Relaxed surfaces of Li2SiTeSe2 (Cmc21)

Miller indices refer to the conventional cell with roughly a = 12.2 Å, b = 7.0 Å, c = 6.5 Å. A slab's termination, or an adsorbate's site, needn't be the most stable one. Unless it was free, the lattice is the bulk crystal's, which may come from another functional.

A (100) slab (8 Li, 8 Se, 4 Si and 4 Te atoms), relaxed in r2SCAN+rVV10:
24
Lattice="6.6253 0 0 0 7.0731 0 0 0 24.477" pbc="T T F"
Se 5.92 2.093 7.084
Se 2.607 4.98 7.084
Li 3.528 2.681 7.34
Li 0.215 4.392 7.34
Si 6.399 1.271 9.087
Si 3.086 5.802 9.087
Te 2.342 1.151 9.285
Te 5.655 5.922 9.285
Se 5.783 2.306 10.98
Se 2.47 4.767 10.98
Li 3.349 2.473 11.492
Li 0.036 4.6 11.492
Li 0.036 1.064 12.985
Li 3.349 6.009 12.985
Se 2.47 1.23 13.497
Se 5.783 5.843 13.497
Te 5.655 2.385 15.192
Te 2.342 4.688 15.192
Si 3.086 2.266 15.39
Si 6.399 4.807 15.39
Li 0.215 0.855 17.137
Li 3.528 6.218 17.137
Se 2.607 1.444 17.393
Se 5.92 5.629 17.393

A (010) slab (12 Li, 12 Se, 6 Si and 6 Te atoms), relaxed in r2SCAN+rVV10:
36
Lattice="6.6253 0 0 0 11.9269 0 0 0 22.8867" pbc="T T F"
Te 5.541 5.963 6.613
Se 6.005 1.881 7.11
Se 6.005 10.046 7.11
Li 3.59 2.175 7.298
Li 3.59 9.752 7.298
Si 3.476 5.963 7.788
Si 6.396 0 8.213
Se 2.447 4.106 8.334
Se 2.447 7.821 8.334
Li 6.505 4.014 8.412
Li 6.505 7.912 8.412
Te 2.359 0 8.531
Te 5.659 0 10.691
Li 3.342 3.831 10.732
Li 3.342 8.096 10.732
Se 5.829 4.088 10.866
Se 5.829 7.838 10.866
Si 3.104 0 10.969
Si 6.417 5.963 11.918
Se 2.517 1.875 12.021
Se 2.517 10.052 12.021
Li 0.03 2.133 12.155
Te 2.346 5.963 12.196
Li 0.03 9.794 12.155
Te 5.672 5.963 14.356
Li 3.192 1.949 14.475
Li 3.192 9.978 14.475
Se 5.759 1.857 14.553
Se 5.759 10.07 14.553
Si 3.083 5.963 14.674
Si 0.163 0 15.099
Li 0.278 3.789 15.589
Li 0.278 8.138 15.589
Se 2.693 4.082 15.777
Se 2.693 7.845 15.777
Te 2.228 0 16.273

A (110) slab (8 Li, 8 Se, 4 Si and 4 Te atoms), relaxed in r2SCAN+rVV10:
24
Lattice="6.6253 0 0 0 6.9332 0 0 0 24.5133" pbc="T T F"
Te 5.592 6.714 6.567
Se 2.621 4.093 6.802
Li 0.189 4.383 7.421
Si 3.496 5.973 7.455
Li 3.379 2.699 8.811
Se 2.442 0.342 8.889
Li 6.521 0.447 9.099
Se 5.859 2.9 9.253
Si 6.4 3.981 11.133
Se 5.837 6.139 11.195
Li 3.343 6.464 11.157
Te 2.35 3.855 11.25
Se 2.524 0.512 13.318
Te 5.663 2.796 13.263
Li 0.03 0.187 13.356
Si 3.088 2.669 13.38
Se 2.546 3.751 15.26
Li 3.208 6.204 15.414
Se 5.755 6.308 15.624
Li 0.067 3.952 15.703
Si 0.184 0.678 17.059
Li 3.502 2.268 17.092
Se 5.933 2.557 17.712
Te 2.279 6.87 17.947

A (100) slab (12 Li, 12 Se, 6 Si and 6 Te atoms), relaxed in r2SCAN+rVV10 with the first 16 atoms held:
36
Lattice="6.6253 0 0 0 7.0731 0 0 0 30.4404" pbc="T T F"
Li 3.413 2.545 11.384
Li 0.101 4.528 11.384
Li 0.101 0.991 13.093
Li 3.413 6.082 13.093
Se 2.53 1.302 13.328
Se 5.842 5.771 13.328
Si 3.13 2.294 15.22
Te 5.689 2.37 15.22
Te 2.376 4.703 15.22
Si 6.442 4.779 15.22
Se 2.53 1.302 17.112
Se 5.842 5.771 17.112
Li 0.101 0.991 17.347
Li 3.413 6.082 17.347
Li 3.413 2.545 19.057
Li 0.101 4.528 19.057
Se 5.967 2.097 7.096
Se 2.655 4.976 7.096
Li 3.577 2.681 7.283
Li 0.264 4.392 7.283
Si 6.465 1.256 9.091
Si 3.152 5.817 9.091
Te 2.41 1.17 9.224
Te 5.723 5.903 9.224
Se 5.857 2.226 11.019
Se 2.544 4.847 11.019
Se 5.857 2.226 19.422
Se 2.544 4.847 19.422
Te 2.41 1.17 21.217
Te 5.723 5.903 21.217
Si 6.465 1.256 21.35
Si 3.152 5.817 21.35
Li 3.577 2.681 23.158
Li 0.264 4.392 23.158
Se 5.967 2.097 23.344
Se 2.655 4.976 23.344
